Relaxed point defects in Au2InGa (P21/m)

Each is one defect in a periodic cell, named by the atoms that it adds and removes. Nearby atoms may have rearranged, and its site needn't be the most stable one. Unless it was free, the lattice is the bulk crystal's, which may come from another functional.

One In vacancy (Au24Ga12In11), relaxed in r2SCAN:
47
Lattice="-5.8303 8.0839 0.3031 3.2187 8.0839 6.4545 2.6116 8.0839 -6.7575" pbc="T T T"
Au 0.97 11.145 -5.373
Au 3.001 9.091 -5.27
Au -2.785 13.148 -4.879
In -0.18 9.102 -3.715
In -0.196 13.148 -3.725
In 2.958 11.025 -3.127
In -2.904 15.219 -2.797
In -2.988 11.112 -2.73
Au -0.409 7.1 -1.6
Au -0.421 11.096 -1.601
Au -0.377 15.102 -1.611
Au -0.361 19.228 -1.639
Au 1.69 13.063 -1.476
Au 1.635 5.036 -1.418
Au 1.701 9.096 -1.423
Au 1.559 17.166 -1.334
Au -4.221 9.1 -1.097
Ga 4.161 13.114 -0.726
Ga 4.096 17.171 -0.732
Ga -1.554 17.178 -0.538
Ga -1.685 5.074 -0.445
Ga -1.692 13.134 -0.415
Ga -1.708 9.103 -0.322
Ga 1.721 7.077 0.377
Ga 1.71 11.107 0.39
Ga 1.673 15.113 0.403
Ga 1.674 19.215 0.433
Ga -4.073 7.129 0.808
Ga -4.069 11.06 0.766
Au 4.17 15.129 1.098
Au -1.588 7.061 1.394
Au -1.591 11.135 1.396
Au -1.61 15.17 1.393
Au -1.619 19.164 1.392
Au 0.479 5.033 1.55
Au 0.434 9.093 1.571
Au 0.47 13.136 1.615
Au 0.453 17.174 1.633
In 2.996 9.09 2.72
In 3.029 13.106 2.754
In -2.802 13.146 3.028
In 0.116 7.139 3.705
In 0.082 11.065 3.742
In 0.233 15.183 3.733
Au 2.719 7.082 4.822
Au 2.717 11.106 4.835
Au -0.985 13.222 5.391
